Relaxed structures from a DFT study of an O vacancy near the interface of nitrided SiO2 on the polar faces of 4H-SiC

They can include metastable forms and reference structures, such as a clean host or a free molecule. Learned potentials proposed many of the starting structures, and made any amorphous part.

A periodic cell (C166H6N26O123Si244, charge +2), relaxed in HSE06:
565
Lattice="10.6704 11.089 0 -11.524 11.089 0 -0.4669 -0.38 26.8402" pbc="T T T"
C -3.541 11.791 0.57
C 7.569 11.788 0.563
C 3.293 7.293 0.707
C 0.208 7.945 0.692
C -9.487 13.151 0.737
C 1.601 13.151 0.733
C 2.861 18.382 0.704
C -0.224 19.035 0.699
C -0.961 2.937 0.825
C -4.76 6.518 0.762
C -1.398 14.032 0.818
C -5.186 17.609 0.773
C 1.218 5.059 0.889
N -2.724 8.788 0.911
N 8.376 8.787 0.918
N -5.693 9.567 0.896
N 5.408 9.567 0.897
N -0.554 10.972 0.919
N 10.548 10.97 0.927
N 4.581 12.466 0.95
C 0.785 16.15 0.883
N -1.848 5.824 1.03
N -8.645 10.25 0.969
N 2.452 10.251 0.962
N -6.516 12.467 0.957
N -4.429 14.698 1
N 6.672 14.697 0.993
N -7.327 15.374 1.004
N 3.767 15.374 0.995
N -2.277 16.915 1.036
Si -6.071 7.855 1.303
Si 5.029 7.856 1.311
Si 1.994 8.551 1.345
Si -1.052 9.288 1.31
Si -3.996 10.008 1.278
Si 7.107 10.007 1.279
Si -1.796 12.226 1.327
Si 9.308 12.222 1.333
Si 1.565 19.639 1.349
Si -1.476 20.377 1.321
Si 0.771 3.332 1.449
Si 2.949 5.518 1.447
Si -3.051 7.077 1.419
Si -6.958 10.759 1.39
Si 4.141 10.76 1.385
Si -9.943 11.413 1.383
Si 1.15 11.414 1.377
Si -4.844 12.994 1.379
Si 6.258 12.991 1.367
Si -7.761 13.679 1.392
Si 3.334 13.679 1.381
Si 0.336 14.424 1.442
Si 2.518 16.607 1.441
Si -3.477 18.168 1.429
Si -2.319 4.136 1.451
Si -0.159 6.249 1.484
Si -2.75 15.228 1.457
Si -5.68 15.869 1.462
Si 5.417 15.867 1.45
Si -0.589 17.341 1.488
C -6.105 7.775 3.216
C 4.994 7.775 3.221
C 1.993 8.498 3.242
C -0.971 9.239 3.221
C -3.97 10.031 3.203
C 7.13 10.031 3.206
C -1.841 12.225 3.229
C 9.259 12.223 3.235
C 1.564 19.588 3.247
C -1.398 20.329 3.232
C 0.749 3.334 3.314
C -2.265 4.088 3.317
C 2.884 5.566 3.314
C -0.119 6.288 3.334
C -3.12 7.058 3.292
C -6.956 10.735 3.274
C 4.143 10.735 3.269
C -9.944 11.47 3.272
C 1.152 11.47 3.264
C -4.814 12.948 3.267
C 6.286 12.946 3.258
C -7.809 13.682 3.285
C 3.286 13.682 3.275
C 0.318 14.426 3.308
C -2.694 15.18 3.322
C -5.667 15.92 3.326
C 5.429 15.919 3.316
C 2.454 16.656 3.309
C -0.548 17.38 3.338
C -3.546 18.148 3.302
Si 0.301 1.605 3.901
Si 2.455 3.832 3.93
Si -0.549 4.561 3.933
Si -3.541 5.329 3.929
Si 4.584 6.066 3.923
Si 1.592 6.788 3.918
Si -1.409 7.539 3.911
Si -4.401 8.3 3.869
Si 6.699 8.301 3.878
Si -7.389 9.007 3.878
Si 3.71 9.007 3.875
Si 0.722 9.74 3.878
Si -2.26 10.488 3.852
Si 8.839 10.488 3.862
Si -5.249 11.232 3.894
Si 5.851 11.231 3.891
Si -8.237 11.961 3.911
Si 2.861 11.961 3.9
Si -0.128 12.696 3.892
Si -3.118 13.445 3.904
Si 7.981 13.442 3.902
Si -6.097 14.182 3.918
Si 5.001 14.18 3.906
Si 2.027 14.921 3.921
Si -0.978 15.653 3.935
Si -3.968 16.421 3.94
Si 4.156 17.154 3.914
Si 1.163 17.878 3.921
Si -1.836 18.63 3.922
Si 0.295 20.829 3.889
C 0.301 1.608 5.794
C 2.448 3.837 5.814
C -0.548 4.568 5.812
C -3.54 5.324 5.809
C 4.58 6.066 5.811
C 1.588 6.792 5.807
C -1.41 7.537 5.797
C -4.404 8.285 5.777
C 6.694 8.285 5.787
C -7.388 9.007 5.787
C 3.712 9.005 5.782
C 0.727 9.737 5.776
C -2.262 10.482 5.758
C 8.836 10.481 5.77
C -5.25 11.231 5.795
C 5.85 11.228 5.792
C -8.234 11.966 5.806
C 2.865 11.964 5.793
C -0.128 12.699 5.784
C -3.114 13.444 5.796
C 7.986 13.44 5.795
C -6.092 14.187 5.808
C 5.007 14.184 5.794
C 2.021 14.926 5.805
C -0.977 15.662 5.815
C -3.968 16.418 5.822
C 4.153 17.155 5.802
C 1.159 17.883 5.811
C -1.838 18.63 5.809
C 0.3 20.828 5.788
Si 0.736 3.335 6.415
Si -2.265 4.083 6.406
Si 2.877 5.566 6.421
Si -0.128 6.303 6.405
Si -3.121 7.05 6.411
Si -6.104 7.787 6.419
Si 4.995 7.787 6.425
Si 2.01 8.515 6.417
Si -0.98 9.259 6.4
Si -3.97 10.002 6.402
Si 7.129 10.001 6.414
Si -6.957 10.731 6.421
Si 4.143 10.731 6.412
Si -9.943 11.461 6.409
Si 1.156 11.462 6.389
Si -1.836 12.202 6.389
Si 9.263 12.199 6.401
Si 6.281 12.95 6.418
Si -4.818 12.952 6.423
Si -7.796 13.692 6.423
Si 3.303 13.692 6.407
Si 0.308 14.428 6.406
Si -2.692 15.177 6.413
Si -5.672 15.917 6.434
Si 5.425 15.914 6.418
Si 2.449 16.655 6.416
Si -0.557 17.397 6.416
Si -3.546 18.142 6.43
Si 1.58 19.605 6.429
Si -1.407 20.35 6.421
C -1.406 1.106 8.284
C 0.738 3.337 8.302
C -2.27 4.088 8.281
C -5.25 4.823 8.309
C 2.879 5.565 8.306
C -0.133 6.307 8.284
C -3.119 7.045 8.305
C -6.106 7.782 8.314
C 4.993 7.781 8.321
C -9.092 8.516 8.331
C 2.009 8.513 8.317
C -0.979 9.261 8.296
C -3.973 9.999 8.299
C 7.127 9.997 8.313
C -6.957 10.731 8.325
C 4.143 10.728 8.311
C -9.938 11.457 8.293
C 1.16 11.458 8.27
C -1.836 12.198 8.27
C -4.819 12.956 8.318
C 6.28 12.952 8.311
C -7.79 13.697 8.307
C 3.31 13.696 8.287
C 0.308 14.432 8.29
C -2.699 15.182 8.289
C -5.677 15.916 8.329
C 2.452 16.656 8.296
C -0.563 17.403 8.296
C -3.545 18.137 8.329
C -1.405 20.354 8.318
Si -1.004 2.839 8.867
Si -3.968 3.594 8.93
Si 1.165 5.095 8.886
Si -1.832 5.804 8.915
Si -4.829 6.547 8.933
Si 0.296 8.021 8.923
Si -2.691 8.772 8.912
Si -5.676 9.498 8.944
Si 2.434 10.239 8.936
Si -11.639 10.986 8.942
Si -0.541 10.988 8.904
Si -3.538 11.721 8.925
Si 7.561 11.72 8.937
Si -6.526 12.46 8.947
Si 4.571 12.456 8.933
Si -9.487 13.169 8.896
Si 1.61 13.176 8.868
Si -1.432 13.932 8.858
Si -4.393 14.686 8.943
Si 3.718 15.42 8.94
Si 0.737 16.193 8.884
Si -2.257 16.897 8.939
Si -3.111 19.865 8.948
Si 6.271 6.553 8.958
Si -7.81 7.283 8.955
Si 3.291 7.283 8.955
Si 5.421 9.497 8.95
Si -8.667 10.239 8.962
Si -7.38 15.42 8.958
Si -0.136 19.115 8.957
C -1.01 2.839 10.722
C 1.621 13.17 10.726
C -1.439 13.927 10.712
C 0.739 16.207 10.745
C -3.962 3.599 10.828
C 1.165 5.108 10.755
C -1.832 5.802 10.819
C -4.828 6.545 10.832
C 0.284 8.014 10.831
C -2.691 8.777 10.806
C 2.425 10.235 10.849
C -0.532 10.994 10.807
C -3.534 11.725 10.831
C 7.563 11.725 10.838
C 4.564 12.454 10.832
C -9.475 13.161 10.764
C -4.387 14.69 10.846
C -2.254 16.891 10.848
C -3.108 19.872 10.845
C -7.817 7.276 10.864
C 3.28 7.276 10.871
C -5.678 9.488 10.856
C 5.413 9.485 10.858
C -8.67 10.234 10.88
C -11.629 10.997 10.853
C -6.529 12.461 10.851
C -7.379 15.425 10.877
C 3.721 15.422 10.851
C -5.255 17.642 10.864
C -0.148 19.112 10.869
Si 0.733 3.335 11.149
Si 0.308 14.435 11.125
Si -1.387 1.146 11.438
Si -2.238 4.065 11.423
Si -0.13 6.277 11.447
Si -3.116 7.046 11.403
Si -0.982 9.274 11.389
Si -3.971 10.002 11.435
Si 1.168 11.502 11.449
Si -1.807 12.232 11.399
Si -4.821 12.966 11.444
Si 6.27 12.963 11.434
Si 3.279 13.695 11.445
Si -2.657 15.153 11.443
Si -3.534 18.142 11.447
Si -5.235 4.823 11.471
Si 2.841 5.551 11.491
Si -6.114 7.752 11.487
Si 4.98 7.762 11.517
Si -9.112 8.499 11.491
Si 1.986 8.506 11.453
Si 7.12 10.002 11.459
Si -6.953 10.73 11.466
Si 4.139 10.726 11.457
Si -9.931 11.488 11.513
Si -7.818 13.697 11.476
Si -5.66 15.918 11.492
Si 2.418 16.635 11.482
Si -0.546 17.37 11.491
Si -1.405 20.374 11.485
C 0.739 3.335 12.881
C 0.308 14.433 12.85
C -1.368 1.18 13.342
C -2.202 4.057 13.349
C -3.108 7.059 13.272
C -0.985 9.291 13.287
C 7.105 10.013 13.347
C -1.777 12.245 13.316
C -4.827 12.969 13.329
C 6.251 12.976 13.304
C -3.528 18.149 13.313
C -5.193 4.834 13.395
C -0.146 6.257 13.413
C -6.128 7.723 13.414
C -9.126 8.49 13.377
C 1.95 8.507 13.354
C -3.96 10.01 13.359
C -6.941 10.713 13.362
C 4.126 10.711 13.357
C 1.168 11.533 13.417
C -7.831 13.716 13.399
C 3.26 13.709 13.353
C -2.616 15.122 13.375
C -5.619 15.925 13.413
C 2.397 16.596 13.421
C -0.554 17.344 13.447
C -1.411 20.409 13.399
C 2.809 5.527 13.454
C 4.947 7.736 13.474
C -9.922 11.517 13.523
Si -2.242 10.529 13.82
Si 0.354 1.847 13.9
Si -2.7 2.361 13.915
Si 2.21 3.754 13.896
Si -0.392 4.389 13.868
Si -3.439 5.336 13.909
Si -1.431 7.571 13.885
Si -7.413 8.983 13.935
Si 0.694 9.799 13.924
Si -5.248 11.246 13.942
Si 5.821 11.254 13.942
Si -0.049 12.943 13.859
Si -3.095 13.419 13.917
Si 1.789 14.832 13.867
Si -0.792 15.476 13.895
Si -3.852 16.42 13.933
Si 1.531 6.772 14.012
Si -4.403 8.252 13.953
Si 6.702 8.272 13.99
Si 3.652 9.004 13.972
Si 8.799 10.561 13.953
Si -8.168 11.982 14.02
Si 2.904 11.991 13.975
Si -6.088 14.219 14.005
Si 4.989 14.217 13.985
Si -1.845 18.676 13.964
Si -6.551 5.959 14.054
Si 4.548 5.962 14.081
Si -10.375 9.744 14.083
Si 1.142 17.825 14.085
C 0.719 3.367 15.201
C 0.321 14.375 15.165
H -4.372 8.25 15.436
O -3.11 5.507 15.523
H 6.731 8.273 15.47
O -3.545 16.53 15.544
O -2.73 2.211 15.553
N -1.612 7.849 15.617
O -7.6 8.942 15.558
O 3.298 9.016 15.603
O 8.529 10.76 15.581
O -7.797 12.042 15.635
O 3.177 12.061 15.603
O -2.995 13.111 15.555
O 4.513 5.624 15.718
N 0.533 9.607 15.676
O -2.246 10.54 15.656
N -5.131 11.438 15.703
N 5.847 11.509 15.684
N 4.918 14.189 15.748
O 4.111 16.759 15.693
N -2.011 18.86 15.678
N 1.468 6.929 15.844
N -6.071 14.168 15.769
N 0.325 20.506 15.823
N 1.226 17.88 15.862
Si 1.864 8.624 16.237
Si -3.528 11.751 16.223
Si 7.471 11.866 16.18
H 0.69 3.306 16.294
Si -8.951 8.429 16.298
Si -1.065 9.326 16.28
Si -6.39 12.531 16.306
Si 4.59 12.553 16.28
H 0.311 14.337 16.252
Si -2.211 6.477 16.432
Si -2.492 17.387 16.427
Si 4.556 15.573 16.733
O -1.117 16.513 16.662
Si -1.029 19.853 16.703
Si -6.476 15.554 16.751
O -0.836 5.646 16.873
Si 0.67 6.104 17.054
Si 0.211 17.336 17.178
O -4.982 5.166 17.69
O -3.026 6.951 17.701
O -5.379 16.257 17.717
O -0.388 18.754 17.719
O -8.494 8.404 17.827
O 1.907 8.62 17.817
O -3.475 11.787 17.785
O 7.465 12.001 17.753
O -7.572 14.976 17.843
O 3.474 15.014 17.846
O -3.221 17.778 17.78
O -1.721 20.789 17.82
O -1.086 9.305 17.894
O -6.554 12.577 17.916
O 4.392 12.585 17.89
Si -4.299 6.366 18.518
Si -4.585 17.405 18.536
O 1.132 5.899 18.558
O 0.739 16.732 18.61
O 6.085 7.68 18.669
Si 3.498 13.655 18.747
O 0.238 0.7 18.839
O -5.283 7.621 18.752
O -0.161 11.554 18.764
Si -7.498 13.624 18.758
O -8.992 13.045 18.929
O 1.988 13.084 18.93
Si -1.033 10.263 19.235
O 5.988 10.347 19.232
Si 9.995 10.49 19.21
Si 7.165 11.471 19.237
Si 2.348 8.92 19.338
O -5.106 10.286 19.302
O -9.097 10.408 19.318
Si -3.854 11.308 19.292
Si -8.682 8.85 19.355
O 3.9 8.658 19.567
Si 5.503 8.843 19.626
O 2.131 10.494 19.579
Si -9.829 11.83 19.555
Si 1.224 11.845 19.587
O -2.535 10.489 19.684
O 8.532 10.813 19.735
Si -5.646 8.815 19.785
O -3.64 5.819 19.874
O -7.227 8.814 20.045
O -4.073 16.859 19.956
Si 0.25 17.442 20.03
O -0.971 6.216 20.089
Si 0.645 6.432 20.092
O 1.386 7.878 20.146
O -3.956 12.667 20.132
O 6.949 12.804 20.113
O -1.381 17.254 20.12
O 0.957 18.92 20.08
O -6.892 13.819 20.228
O 4.109 13.808 20.224
O -0.345 9.744 20.62
O -0.828 20.936 20.557
Si -2.317 5.501 20.738
Si -2.697 16.526 20.749
O -2.207 3.877 20.833
O -2.558 14.896 20.783
O 5.966 8.546 21.128
O 0.797 12.027 21.148
O -4.933 8.455 21.175
O -10.102 11.963 21.156
Si -3.228 2.695 21.312
Si -3.539 13.717 21.311
O 1.179 5.659 21.392
O 0.766 16.747 21.402
Si -6.36 13.656 21.745
Si 4.659 13.675 21.738
Si -10.912 10.706 21.828
O -4.922 14.398 21.818
O 6.067 14.477 21.834
Si 0.189 10.687 21.865
O -3.515 10.423 22.142
O 7.585 10.387 22.115
O -2.536 6.12 22.196
O -6.055 12.124 22.178
O 5.012 12.154 22.191
O -2.931 17.053 22.245
O -2.521 1.821 22.475
Si -4.498 9.203 22.523
Si 6.553 9.204 22.467
O -2.82 12.894 22.507
O -0.609 0.092 22.744
O -9.874 9.938 22.805
O 1.321 9.992 22.777
O -1.027 11.035 22.831
O -7.461 14.199 22.773
O 3.534 14.19 22.754
Si 1.309 5.753 23.014
Si -2.573 11.381 23.032
Si 8.496 11.404 22.972
Si 0.862 16.869 23.009
O 7.324 8.075 23.265
O -5.758 9.804 23.32
O -3.721 8.156 23.423
O 5.361 9.832 23.35
O 1.881 4.336 23.482
Si -3.357 6.6 23.488
O 2.339 6.906 23.455
O 1.406 15.459 23.542
Si -3.789 17.635 23.463
O 1.912 18.006 23.456
Si -6.242 11.316 23.571
Si 4.876 11.346 23.591
O -4.691 5.71 23.678
O -5.116 16.741 23.699
O -0.08 6.072 23.753
O -0.52 17.206 23.759
O -7.81 11.3 23.855
O 3.32 11.328 23.932
Si 3.22 3.643 24.036
Si 2.753 14.751 24.042
Si -9.076 10.362 24.158
Si 2.053 10.384 24.179
O 8.147 11.082 24.535
O -2.958 11.071 24.581
O -6.515 7.315 24.677
O 4.59 7.307 24.658
O 4.194 4.681 24.796
Si -5.803 5.866 24.832
Si 5.297 5.856 24.843
O -2.437 6.527 24.789
Si -8.109 7.526 24.794
Si 2.999 7.522 24.792
O -5.407 11.969 24.814
O 5.715 12.007 24.822
O 3.78 15.767 24.766
O -2.885 17.671 24.783
O -8.542 9.057 24.917
O 2.557 9.052 24.91
Si -0.961 6.036 25.116
O -10.008 11.229 25.142
O 1.078 11.236 25.133
O -8.861 13.621 25.068
O 2.214 13.637 25.083
Si -1.412 17.15 25.108
O -0.028 2.177 25.234
O -0.48 13.269 25.231
O -2.79 2.346 25.361
O -3.247 13.435 25.362
O -1.117 4.466 25.499
Si -3.941 11.951 25.541
Si 7.186 11.951 25.527
O -1.583 15.571 25.48
Si 1.443 1.658 25.7
Si 0.995 12.756 25.698
Si -1.797 14.008 25.841
Si -1.343 2.905 25.851
O 2.559 6.723 26.139
O -0.291 7.135 26.138
O 2.119 17.811 26.14
O -0.734 18.23 26.147
O -4.991 5.881 26.22
O -5.42 16.976 26.232
H 0.793 4.68 26.64
H 0.352 15.779 26.634
